Relaxed structures from a DFT study of a free-standing 0.77 nm diameter [001] nanowire of MoSi2 (I4/mmm); 27 atoms per repeat

They can include metastable forms, forms that only their symmetry keeps from distorting, and reference structures, such as a clean host or a free molecule. Many lattices were held, and may come from another functional.

A wire (9 Mo and 18 Si atoms), relaxed in PBEsol:
27
Lattice="7.8199 0 0 0 17.4 0 0 -8.7 15.0688" pbc="T F F"
Si 2.607 4.35 4.412
Si 5.213 4.35 4.412
Mo 0 4.35 4.521
Si 1.263 2.777 5.961
Mo 3.91 2.801 5.986
Si 6.557 2.777 5.961
Si 1.262 5.923 5.961
Mo 3.91 5.899 5.986
Si 6.557 5.923 5.961
Si 2.607 1.228 7.534
Si 5.213 1.228 7.534
Mo 0 1.336 7.534
Si 2.614 4.35 7.534
Mo 0 4.35 7.534
Si 5.206 4.35 7.534
Mo 0 7.363 7.534
Si 2.607 7.472 7.534
Si 5.213 7.472 7.534
Si 1.263 2.777 9.107
Mo 3.91 2.801 9.083
Si 6.557 2.777 9.107
Si 1.262 5.923 9.107
Mo 3.91 5.899 9.083
Si 6.557 5.923 9.107
Mo 0 4.35 10.548
Si 2.607 4.35 10.657
Si 5.213 4.35 10.657

A wire (9 Mo and 18 Si atoms), relaxed in r2SCAN:
27
Lattice="7.8199 0 0 0 17.4 0 0 -8.7 15.0688" pbc="T F F"
Si 2.606 4.35 4.414
Si 5.214 4.35 4.414
Mo 0 4.35 4.499
Si 1.26 2.778 5.962
Mo 3.91 2.798 5.982
Si 6.56 2.778 5.962
Si 1.26 5.922 5.962
Mo 3.91 5.902 5.982
Si 6.56 5.922 5.962
Si 2.606 1.229 7.534
Si 5.214 1.229 7.534
Mo 0 1.315 7.534
Mo 0 4.35 7.534
Si 2.617 4.35 7.534
Si 5.203 4.35 7.534
Mo 0 7.385 7.534
Si 2.606 7.471 7.534
Si 5.214 7.471 7.534
Si 1.26 2.778 9.107
Mo 3.91 2.798 9.086
Si 6.56 2.778 9.107
Si 1.26 5.922 9.107
Mo 3.91 5.902 9.087
Si 6.56 5.922 9.107
Mo 0 4.35 10.57
Si 2.606 4.35 10.655
Si 5.214 4.35 10.655
